Relaxed structures: P-3m1 La2O3(0001) on P-3m1 Ac2O3(0001)

1 cell of La2O3(0001) on 1 of Ac2O3(0001), with [1-210] along [11-20]; the film is strained by +4.1% and +4.1% in the plane and −5.5% along its normal. The learned potential PET-MAD placed the film on the substrate, for up to three pairs of terminations. DFT then relaxed up to 6 Å on each side of the interface, with the rest of the substrate held and the rest of the film rigid, and the same atoms of each slab alone.

The interface (6 Ac, 6 La and 18 O atoms), relaxed in r2SCAN+rVV10:
30
Lattice="4.0848 0 0 -2.0424 3.5375 0 0 0 48" pbc="T T F"
O -0.008 2.362 7.154
Ac 2.034 1.182 7.656
O 4.076 0.004 9.226
Ac -0.004 2.357 10.656
O 2.044 1.18 11.363
O 0 2.358 13.133
Ac 2.042 1.179 13.827
O 0 0 15.357
Ac 0 2.358 16.887
O 2.042 1.179 17.581
O 0 2.358 19.4
Ac 2.043 1.179 20.094
O -2.041 3.537 21.621
Ac 0.001 2.357 23.146
O 2.043 1.179 23.835
O 0.001 2.358 25.632
La 2.043 1.178 26.229
O 0.001 0.001 27.616
La 0.001 2.357 29.002
O 2.043 1.179 29.592
O 0.001 2.357 31.375
La 2.044 1.179 31.966
O -2.041 3.535 33.361
La 0.001 2.357 34.755
O 2.043 1.178 35.347
O 0.002 2.361 37.111
La 2.046 1.176 37.715
O -0.001 0.009 39.079
La 0.009 2.355 40.519
O 2.048 1.179 41.036

The strained slab of P-3m1 La2O3(0001) alone (6 La and 9 O atoms), relaxed in r2SCAN+rVV10:
15
Lattice="4.0848 0 0 -2.0424 3.5375 0 0 0 28.8" pbc="T T F"
O 0.012 2.353 6.777
La 2.05 1.178 7.278
O -2.028 3.524 8.681
La 0.012 2.353 10.049
O 2.055 1.171 10.636
O 0.012 2.351 12.427
La 2.054 1.172 13.017
O -2.03 3.529 14.412
La 0.012 2.351 15.806
O 2.054 1.171 16.398
O 0.012 2.354 18.162
La 2.057 1.17 18.767
O 0.01 0.003 20.13
La 0.019 2.348 21.57
O 2.059 1.173 22.087
